Relaxed structures: CsLiMnTe2

In CsLiMnTe2, a fraction x of the Li atoms was replaced by Na. Every composition used one cell of 10 atoms with 2 of these sites, and the atoms and the lattice relaxed.

CsLiMnTe2 (I-4m2), spin-polarized, not the ground state, relaxed in LC-ωPBE:
{"group": "I-4m2", "cell": {"a": 4.564, "c": 15.582}, "sites": [["Cs", "2a", 0, 0, 0], ["Li", "2d", 0, 0.5, 0.75], ["Mn", "2c", 0, 0.5, 0.25], ["Te", "4e", 0, 0, 0.3504]]}

Cs2NaLiMn2Te4 (C222), spin-polarized, not the ground state, relaxed in PBEsol:
{"group": "C222", "cell": {"a": 6.523, "b": 15.213, "c": 6.518}, "sites": [["Cs", "4k", 0.25, 0.25, 0.7459], ["Li", "2a", 0, 0, 0], ["Mn", "2b", 0, 0.5, 0], ["Mn", "2d", 0, 0, 0.5], ["Na", "2c", 0, 0.5, 0.5], ["Te", "8l", 0.2372, 0.1037, 0.2369]]}

Cs2NaLiMn2Te4 (C222), spin-polarized, not the ground state, relaxed in r2SCAN:
{"group": "C222", "cell": {"a": 6.641, "b": 15.652, "c": 6.637}, "sites": [["Cs", "4k", 0.25, 0.25, 0.7471], ["Li", "2a", 0, 0, 0], ["Mn", "2b", 0, 0.5, 0], ["Mn", "2d", 0, 0, 0.5], ["Na", "2c", 0, 0.5, 0.5], ["Te", "8l", 0.2385, 0.1016, 0.2383]]}

Cs2NaLiMn2Te4 (C222), spin-polarized, not the ground state, relaxed in r2SCAN+rVV10:
{"group": "C222", "cell": {"a": 6.585, "b": 15.404, "c": 6.581}, "sites": [["Cs", "4k", 0.25, 0.25, 0.7457], ["Li", "2a", 0, 0, 0], ["Mn", "2b", 0, 0.5, 0], ["Mn", "2d", 0, 0, 0.5], ["Na", "2c", 0, 0.5, 0.5], ["Te", "8l", 0.2385, 0.1036, 0.2381]]}

Cs2NaLiMn2Te4 (C222), spin-polarized, not the ground state, relaxed in LC-ωPBE:
{"group": "C222", "cell": {"a": 6.594, "b": 15.581, "c": 6.591}, "sites": [["Cs", "4k", 0.25, 0.25, 0.7477], ["Li", "2a", 0, 0, 0], ["Mn", "2b", 0, 0.5, 0], ["Mn", "2d", 0, 0, 0.5], ["Na", "2c", 0, 0.5, 0.5], ["Te", "8l", 0.2382, 0.1016, 0.2381]]}

CsNaMnTe2 (I-4m2), spin-polarized, relaxed in HSE06:
{"group": "I-4m2", "cell": {"a": 4.806, "c": 15.799}, "sites": [["Cs", "2a", 0, 0, 0], ["Mn", "2c", 0, 0.5, 0.25], ["Na", "2d", 0, 0.5, 0.75], ["Te", "4e", 0, 0, 0.3538]]}

CsNaMnTe2 (I-4m2), spin-polarized, relaxed in PBEsol:
{"group": "I-4m2", "cell": {"a": 4.708, "c": 15.252}, "sites": [["Cs", "2a", 0, 0, 0], ["Mn", "2c", 0, 0.5, 0.25], ["Na", "2d", 0, 0.5, 0.75], ["Te", "4e", 0, 0, 0.3566]]}

CsNaMnTe2 (I-4m2), spin-polarized, relaxed in r2SCAN:
{"group": "I-4m2", "cell": {"a": 4.784, "c": 15.71}, "sites": [["Cs", "2a", 0, 0, 0], ["Mn", "2c", 0, 0.5, 0.25], ["Na", "2d", 0, 0.5, 0.75], ["Te", "4e", 0, 0, 0.3541]]}

CsNaMnTe2 (I-4m2), spin-polarized, relaxed in r2SCAN+rVV10:
{"group": "I-4m2", "cell": {"a": 4.742, "c": 15.455}, "sites": [["Cs", "2a", 0, 0, 0], ["Mn", "2c", 0, 0.5, 0.25], ["Na", "2d", 0, 0.5, 0.75], ["Te", "4e", 0, 0, 0.3563]]}
